Relaxed structures: F-43m TiPtSn(110) on C2/m SrBi2O4(100)

1 cell of TiPtSn(110) on 1 of SrBi2O4(100), with [1-10] along [010]; the film is strained by −0.7% and −2.3% in the plane and +1.5% along its normal. The learned potential PET-MAD placed the film on the substrate, for up to three pairs of terminations. DFT then relaxed up to 6 Å on each side of the interface, with the rest of the substrate held and the rest of the film rigid, and the same atoms of each slab alone.

The interface (8 Bi, 16 O, 11 Pt, 11 Sn, 4 Sr and 11 Ti atoms), relaxed in r2SCAN+rVV10:
61
Lattice="4.3374 0 0 0 6.0357 0 0 0 56" pbc="T T F"
Bi 2.169 3.102 7.33
O 0.003 3.734 7.628
O 2.171 5.21 7.674
Bi 4.337 5.894 7.755
O 2.171 2.382 9.224
O 0.001 5.843 9.769
Sr 0.001 3.428 10.388
Sr 2.17 0.557 10.91
O 2.169 4.189 11.538
O 0 1.597 12.078
Bi 2.169 4.112 13.553
O 2.169 0.244 13.705
O 0 4.797 13.699
Bi 0 0.891 13.992
Bi 0 3.786 16.881
O 2.169 4.433 17.167
O 0 5.916 17.174
Bi 2.169 0.565 17.32
O 0 3.08 18.795
O 2.134 0.547 19.344
Sr 2.15 4.132 19.944
Sr 4.244 1.152 20.471
O 0.026 4.83 20.954
O 2.7 2.603 22.004
O 2.362 5.551 22.768
Bi 3.982 4.219 22.873
Bi 1.665 1.359 23.578
O 0.054 5.531 25.072
Pt 2.197 2.198 26.21
Ti 4.329 0.721 26.338
Sn 0.027 3.734 26.327
Ti 2.172 3.769 28.449
Sn 2.163 0.779 28.484
Pt 4.331 5.271 28.502
Ti 4.324 0.753 30.7
Pt 2.156 2.256 30.691
Sn 4.325 3.78 30.699
Sn 2.153 0.769 32.902
Ti 2.152 3.767 32.902
Pt 4.322 5.275 32.902
Ti 4.321 0.749 35.119
Pt 2.153 2.257 35.119
Sn 4.322 3.787 35.119
Sn 2.153 0.769 37.336
Ti 2.152 3.767 37.336
Pt 4.322 5.275 37.336
Ti 4.321 0.749 39.553
Pt 2.153 2.257 39.553
Sn 4.322 3.787 39.553
Sn 2.153 0.769 41.77
Ti 2.152 3.767 41.77
Pt 4.322 5.275 41.77
Ti 4.322 0.75 43.958
Pt 2.152 2.259 43.975
Sn 4.322 3.786 43.979
Sn 2.152 0.741 46.146
Ti 2.154 3.774 46.227
Pt 4.321 5.279 46.177
Ti 4.323 0.893 48.255
Pt 2.153 2.345 48.257
Sn 4.319 3.992 48.634

The strained slab of F-43m TiPtSn(110) alone (11 Pt, 11 Sn and 11 Ti atoms), relaxed in r2SCAN+rVV10:
33
Lattice="4.3374 0 0 0 6.0357 0 0 0 35.84" pbc="T T F"
Sn 4.136 3.724 6.564
Ti 4.137 0.571 7.019
Pt 1.968 2.039 7.01
Ti 1.968 3.451 9.024
Sn 1.968 0.437 9.109
Pt 4.136 4.985 9.062
Ti 4.136 0.442 11.288
Pt 1.967 1.946 11.29
Sn 4.136 3.48 11.266
Sn 1.968 0.456 13.488
Ti 1.967 3.455 13.488
Pt 4.137 4.963 13.488
Ti 4.136 0.437 15.705
Pt 1.968 1.945 15.705
Sn 4.136 3.474 15.705
Sn 1.968 0.456 17.922
Ti 1.967 3.455 17.922
Pt 4.137 4.963 17.922
Ti 4.136 0.437 20.139
Pt 1.968 1.945 20.139
Sn 4.136 3.474 20.139
Sn 1.968 0.456 22.356
Ti 1.967 3.455 22.356
Pt 4.137 4.963 22.356
Ti 4.137 0.438 24.544
Pt 1.966 1.946 24.561
Sn 4.136 3.474 24.565
Sn 1.967 0.428 26.732
Ti 1.968 3.461 26.813
Pt 4.136 4.967 26.763
Ti 4.137 0.58 28.841
Pt 1.968 2.033 28.843
Sn 4.133 3.679 29.22
